Relaxed structures from a DFT study of the Σ3 (22-1)/(001)[1-10] asymmetric tilt grain boundary in rock-salt MgO

They can include metastable forms and reference structures, such as a clean host or a free molecule. Learned potentials proposed many of the starting structures, and made any amorphous part.

One form of the boundary (94 Mg and 94 O atoms), relaxed in r2SCAN:
188
Lattice="5.945 0 0 0 8.9175 0 -2.9711 3.1291 34.7555" pbc="T T T"
O 2.228 7.677 0.347
O 5.203 7.68 0.342
Mg 0.743 3.224 0.355
Mg 3.716 3.225 0.355
Mg 5.201 0.749 1.05
O 0.743 5.195 1.05
Mg 2.231 0.748 1.052
O 3.716 5.198 1.053
Mg 0.743 7.169 1.75
Mg 3.715 7.18 1.734
O 2.227 2.728 1.76
O 5.205 2.728 1.76
O 3.716 0.255 2.438
O 0.743 0.249 2.468
Mg 2.225 4.705 2.461
Mg 5.206 4.705 2.461
O 2.223 6.688 3.129
O 5.208 6.688 3.127
Mg 0.743 2.237 3.176
Mg 3.716 2.246 3.168
Mg 2.231 8.657 3.819
Mg 5.201 8.657 3.819
O 0.743 4.207 3.877
O 3.716 4.192 3.881
Mg 3.716 6.187 4.494
O 2.235 1.744 4.574
O 5.196 1.744 4.574
Mg 0.743 6.172 4.628
O 3.716 8.176 5.161
Mg 2.177 3.777 5.307
Mg 5.255 3.777 5.307
O 0.743 8.136 5.31
Mg 3.716 1.159 5.886
O 2.278 5.734 5.89
O 5.154 5.735 5.89
Mg 0.743 1.141 5.974
Mg 2.317 7.674 6.592
Mg 5.114 7.674 6.591
O 0.743 3.08 6.708
O 3.716 3.338 6.908
Mg 3.716 5.343 7.204
O 2.311 0.68 7.285
O 5.12 0.681 7.285
Mg 2.196 2.513 7.885
Mg 5.235 2.513 7.885
O 3.716 7.124 7.917
Mg 3.716 8.964 8.829
O -0.669 2.449 9.799
O 2.157 2.449 9.799
O -0.752 5.255 9.978
O 2.24 5.255 9.977
Mg 3.716 6.702 9.963
O -0.704 8.212 9.999
O 2.192 8.212 9.999
Mg 0.743 9.66 10.007
Mg 3.717 3.793 10.149
Mg 0.744 3.895 10.131
Mg 0.744 6.772 10.073
Mg -0.768 2.256 12.116
Mg 2.256 2.257 12.116
O 0.744 3.785 12.125
O 3.717 3.772 12.123
O 3.716 6.748 12.108
O 0.744 6.755 12.121
Mg -0.794 8.29 12.061
Mg 2.281 8.29 12.061
O 0.744 9.769 12.065
Mg -0.745 5.301 12.155
Mg 2.233 5.301 12.155
O 3.716 9.76 12.214
O -0.733 2.312 14.231
O 2.221 2.312 14.231
Mg 0.744 3.785 14.229
Mg 3.716 3.782 14.239
O -0.745 5.277 14.222
O 2.233 5.277 14.222
Mg 0.744 6.783 14.215
Mg 3.716 6.78 14.223
O -0.736 8.251 14.219
O 2.223 8.251 14.219
Mg 0.744 9.733 14.219
Mg 3.716 9.736 14.236
Mg -0.739 2.307 16.329
Mg 2.227 2.307 16.328
O 0.744 3.797 16.33
O 3.716 3.794 16.328
Mg -0.741 5.282 16.326
Mg 2.229 5.282 16.326
O 0.743 6.765 16.325
O 3.717 6.767 16.324
Mg -0.74 8.252 16.325
Mg 2.228 8.251 16.325
O 0.744 9.738 16.328
O 3.716 9.738 16.329
O -0.742 2.308 18.427
O 2.23 2.309 18.428
Mg 0.746 3.795 18.431
Mg 3.714 3.795 18.43
O -0.743 5.28 18.432
O 2.231 5.282 18.43
Mg 0.745 6.765 18.43
Mg 3.715 6.765 18.429
O 2.23 8.249 18.425
O -0.742 8.252 18.427
Mg 0.747 9.739 18.427
Mg 3.713 9.74 18.426
Mg -0.742 2.311 20.519
Mg 2.23 2.313 20.537
O 0.751 3.796 20.537
O 3.71 3.796 20.537
Mg -0.743 5.267 20.533
Mg 2.23 5.263 20.541
O 0.741 6.769 20.534
O 3.719 6.77 20.534
Mg -0.742 8.265 20.517
Mg 2.23 8.262 20.526
O 0.753 9.734 20.525
O 3.707 9.735 20.524
O -0.742 2.286 22.542
O -0.743 5.299 22.648
O 2.23 5.292 22.635
Mg 0.741 6.746 22.601
Mg 3.719 6.746 22.601
O -0.743 8.275 22.633
O 2.23 8.261 22.63
Mg 0.718 9.79 22.64
Mg 3.742 9.79 22.64
O 2.23 2.277 22.69
Mg 0.693 3.756 22.694
Mg 3.767 3.756 22.694
Mg 2.23 8.152 24.625
Mg -0.743 8.254 24.606
Mg 2.231 2.386 24.749
Mg 2.23 5.275 24.682
O 0.782 3.834 24.756
O 3.678 3.834 24.756
Mg -0.742 5.345 24.793
O 0.734 6.792 24.778
O 3.726 6.792 24.778
O 0.817 9.598 24.957
O 3.643 9.598 24.957
Mg -0.742 3.083 25.927
O -0.742 4.923 26.839
Mg -2.261 9.533 26.87
Mg 0.778 9.533 26.87
O -2.146 11.366 27.471
O 0.663 11.366 27.471
Mg -0.742 6.704 27.551
O -0.742 8.708 27.847
O 2.231 8.967 28.047
Mg -2.14 4.373 28.164
Mg 0.657 4.373 28.164
Mg 2.231 10.906 28.781
O -2.18 6.312 28.866
O 0.696 6.312 28.865
Mg -0.742 10.887 28.87
O 2.231 3.911 29.446
Mg -2.281 8.27 29.449
Mg 0.797 8.27 29.448
O -0.742 3.871 29.594
Mg 2.231 5.875 30.127
O -2.222 10.303 30.181
O 0.739 10.303 30.181
Mg -0.742 5.859 30.262
Mg -2.227 3.389 30.936
Mg 0.743 3.389 30.936
O 2.231 7.84 30.878
O -0.742 7.855 30.875
O -2.235 5.358 31.628
O 0.751 5.359 31.627
Mg -0.742 9.801 31.588
Mg 2.231 9.809 31.579
Mg -2.232 7.342 32.294
Mg 0.748 7.342 32.294
O -0.742 11.791 32.317
O 2.231 11.797 32.288
Mg -0.742 4.867 33.021
Mg 2.23 4.878 33.006
O -2.231 9.319 32.995
O 0.747 9.319 32.996
O -0.742 6.849 33.703
O 2.231 6.851 33.706
Mg -2.227 11.297 33.706
Mg 0.743 11.299 33.704
O -2.229 4.367 34.414
O 0.746 4.369 34.409
Mg -0.742 8.822 34.4
Mg 2.231 8.823 34.4

One form of the boundary (48 Mg and 48 O atoms), relaxed in r2SCAN:
96
Lattice="2.9725 0 0 0 8.9175 0 0 0.1248 35.0452" pbc="T T T"
Mg 1.486 0 0
O 0 4.459 0
O 1.486 1.975 0.708
Mg 0 6.448 0.692
Mg 1.486 3.96 1.397
O 0 8.428 1.408
Mg 0 1.48 2.113
O 1.486 5.945 2.082
O 0 3.46 2.798
Mg 1.486 7.922 2.825
O 1.486 1.005 3.544
Mg 0 5.481 3.465
Mg 1.486 2.967 4.189
O 0 7.423 4.188
O 1.486 4.923 4.844
Mg 0 0.42 4.937
O 0 2.589 5.691
Mg 1.486 6.947 5.737
Mg 0 4.572 6.117
O 1.486 8.896 6.306
O 0 6.311 6.897
Mg 1.486 1.809 7.001
Mg 0 8.448 7.998
O 0 1.57 8.271
Mg 0 6.029 8.897
O 1.486 4.42 8.952
O 1.486 7.495 9.015
Mg 0 3.189 9.228
Mg 1.486 7.581 11.026
O 0 5.984 11.117
O 0 2.992 11.168
Mg 1.486 4.586 11.221
O 0 0.094 11.303
Mg 1.486 1.448 11.32
Mg 0 3.035 13.337
O 1.486 4.52 13.279
Mg 0 6.042 13.277
O 1.486 7.477 13.321
Mg 0 8.942 13.335
O 1.486 1.569 13.351
O 0 0.059 15.428
Mg 1.486 1.549 15.428
O 0 3.046 15.42
Mg 1.486 4.531 15.415
O 0 6 15.413
Mg 1.486 7.483 15.419
Mg 0 0.062 17.523
O 1.486 1.553 17.522
Mg 0 3.04 17.523
O 1.486 4.521 17.523
Mg 0 6.002 17.523
O 1.486 7.489 17.523
Mg 1.486 1.559 19.626
O 0 3.042 19.632
Mg 1.486 4.512 19.63
O 0 5.996 19.625
Mg 1.486 7.494 19.617
O 0 8.983 19.617
Mg 0 0.1 21.71
O 1.486 1.565 21.724
Mg 0 6.007 21.708
O 1.486 7.473 21.694
Mg 0 3 21.768
O 1.486 4.522 21.766
Mg 1.486 7.594 23.725
O 0 8.948 23.742
Mg 1.486 4.456 23.824
O 0 3.059 23.929
O 0 6.05 23.877
Mg 1.486 1.461 24.019
Mg 0 5.854 25.817
O 1.486 1.547 26.031
Mg 0 3.014 26.148
O 1.486 4.622 26.094
O 0 7.472 26.774
Mg 0 0.594 27.048
Mg 1.486 7.234 28.044
O 0 2.732 28.148
O 1.486 0.147 28.739
Mg 0 4.47 28.928
Mg 1.486 2.095 29.308
O 0 6.454 29.354
Mg 0 8.622 30.108
O 1.486 4.119 30.202
O 0 1.62 30.857
Mg 1.486 6.076 30.856
O 1.486 8.038 31.501
Mg 0 3.561 31.58
Mg 1.486 1.121 32.221
O 0 5.583 32.247
Mg 0 7.563 32.932
O 1.486 3.097 32.963
O 0 0.614 33.637
Mg 1.486 5.082 33.649
O 1.486 7.067 34.337
Mg 0 2.594 34.354

One form of the boundary (47 Mg and 47 O atoms), relaxed in r2SCAN:
94
Lattice="2.9725 0 0 0 8.9175 0 -1.4863 -3.1717 34.3683" pbc="T T T"
Mg 2.229 3.218 0.349
O 0.743 7.68 0.353
Mg 0.743 0.742 1.048
O 2.229 5.204 1.049
O 0.743 2.721 1.75
Mg 2.229 7.183 1.759
Mg 0.743 4.711 2.449
O 2.229 0.249 2.453
Mg 2.229 2.231 3.146
O 0.743 6.695 3.164
O 2.229 4.203 3.832
Mg 0.743 -0.254 3.85
O 0.743 1.716 4.563
Mg 2.229 6.17 4.589
Mg 0.743 3.769 5.241
O 2.229 8.225 5.282
Mg 2.229 1.246 5.906
O 0.743 5.681 5.932
O 2.229 3.14 6.576
Mg 0.743 7.549 6.652
O 0.743 0.897 7.686
Mg 2.229 5.319 7.688
Mg 0.743 2.865 7.842
O 2.229 7.259 7.93
Mg 2.229 0.041 8.672
O 0.743 4.522 8.681
O 2.229 -0.059 10.644
Mg 0.743 4.405 10.623
O 2.229 2.807 10.838
Mg 0.743 7.207 10.857
Mg 0.743 1.461 10.987
O 2.229 5.875 10.954
Mg 2.229 -0.116 13.02
O 0.743 1.358 12.977
Mg 2.229 2.926 12.959
O 0.743 4.344 13.001
Mg 2.229 5.81 12.955
O 0.743 7.377 12.957
O 2.229 -0.099 15.089
Mg 0.743 1.394 15.089
O 2.229 2.864 15.083
Mg 0.743 4.358 15.076
O 2.229 5.854 15.075
Mg 0.743 7.326 15.082
O 0.743 -1.586 17.184
Mg -0.743 -0.1 17.189
O 0.743 1.386 17.19
Mg -0.743 2.873 17.184
O 0.743 4.36 17.178
Mg -0.743 5.846 17.18
Mg 0.743 -1.58 19.286
O -0.743 -0.108 19.293
Mg 0.743 1.388 19.293
O -0.743 2.882 19.286
Mg 0.743 4.352 19.279
O -0.743 5.845 19.28
Mg -0.743 5.862 21.348
O 0.743 -1.631 21.411
Mg -0.743 -0.065 21.413
O 0.743 1.402 21.367
Mg -0.743 2.82 21.409
O 0.743 4.387 21.392
O -0.743 -0.129 23.414
Mg 0.743 4.285 23.381
Mg 0.743 -1.462 23.511
O -0.743 2.939 23.531
Mg 0.743 1.341 23.746
O -0.743 5.804 23.724
O 0.743 1.224 25.687
Mg -0.743 5.705 25.696
O -0.743 -1.514 26.438
Mg 0.743 2.881 26.526
Mg -0.743 0.427 26.68
O 0.743 4.849 26.682
Mg 0.743 -1.803 27.716
O -0.743 2.606 27.792
O 0.743 0.065 28.436
Mg -0.743 4.5 28.462
O -0.743 -2.48 29.086
Mg 0.743 1.977 29.127
Mg -0.743 -0.424 29.779
O 0.743 4.03 29.805
O -0.743 1.543 30.537
Mg 0.743 6 30.518
O 0.743 -0.949 31.205
Mg -0.743 3.515 31.222
Mg 0.743 1.035 31.919
O -0.743 5.497 31.915
Mg -0.743 -1.437 32.609
O 0.743 3.025 32.618
O -0.743 0.542 33.319
Mg 0.743 5.004 33.32
O 0.743 -1.934 34.015
Mg -0.743 2.528 34.019

One form of the boundary (46 Mg and 46 O atoms), relaxed in r2SCAN:
92
Lattice="2.9725 0 0 0 8.9175 0 0 -0.6705 33.6776" pbc="T T T"
Mg 2.229 3.22 0.349
O 0.743 7.677 0.352
Mg 0.743 0.739 1.052
O 2.229 5.207 1.051
O 0.743 2.728 1.747
Mg 2.229 7.187 1.754
O 2.229 0.236 2.448
Mg 0.743 4.709 2.451
Mg 2.229 2.221 3.142
O 0.743 6.684 3.175
O 2.229 4.248 3.848
Mg 0.743 8.676 3.873
O 0.743 1.718 4.509
Mg 2.229 6.204 4.546
Mg 0.743 3.649 5.247
O 2.229 8.123 5.268
Mg 2.229 1.347 5.982
O 0.743 5.747 6.127
O 2.229 3.266 6.511
Mg 0.743 7.714 6.658
Mg 2.229 5.005 7.229
O 0.743 0.661 7.25
O 2.229 7.358 8.401
Mg 2.229 0.483 8.496
O 2.229 4.814 9.248
Mg 0.743 3.202 9.411
Mg 0.743 6.33 9.359
O 2.229 1.986 9.595
O 0.743 6.413 11.393
Mg 2.229 1.822 11.521
Mg 2.229 4.829 11.499
O 0.743 3.431 11.57
O 0.743 0.338 11.675
Mg 2.229 7.894 11.687
Mg 0.743 3.379 13.634
O 2.229 4.899 13.642
Mg 0.743 0.424 13.709
O 2.229 1.901 13.689
Mg 0.743 6.338 13.709
O 2.229 7.798 13.717
O 0.743 0.407 15.79
Mg 2.229 1.91 15.776
O 0.743 3.393 15.773
Mg 2.229 4.86 15.785
O 0.743 6.34 15.801
Mg 2.229 7.831 15.801
Mg 0.743 0.416 17.876
O 2.229 1.907 17.877
Mg 0.743 3.388 17.892
O 2.229 4.854 17.905
Mg 0.743 6.337 17.902
O 2.229 7.84 17.888
O 0.743 0.449 19.96
Mg 2.229 1.909 19.969
O 0.743 3.348 20.036
Mg 2.229 4.868 20.043
O 0.743 6.346 19.988
Mg 2.229 7.823 19.968
Mg 0.743 0.353 21.99
O 2.229 7.909 22.003
O 2.229 4.816 22.107
Mg 0.743 3.418 22.178
Mg 0.743 6.425 22.157
O 2.229 1.834 22.284
O 0.743 6.261 24.083
Mg 2.229 1.917 24.319
Mg 2.229 5.045 24.267
O 0.743 3.433 24.429
Mg 0.743 7.764 25.182
O 0.743 0.889 25.277
Mg 0.743 3.242 26.448
O 2.229 7.586 26.427
Mg 2.229 0.533 27.02
O 0.743 4.981 27.167
O 2.229 2.5 27.551
Mg 0.743 6.9 27.695
O 0.743 0.124 28.41
Mg 2.229 4.598 28.431
Mg 0.743 2.043 29.131
O 2.229 6.529 29.169
Mg 2.229 -0.429 29.805
O 0.743 3.999 29.829
O 2.229 1.563 30.502
Mg 0.743 6.026 30.536
Mg 2.229 3.538 31.226
O 0.743 8.011 31.229
Mg 0.743 1.06 31.923
O 2.229 5.519 31.931
O 0.743 3.04 32.626
Mg 2.229 7.508 32.625
O 2.229 0.57 33.325
Mg 0.743 5.027 33.329
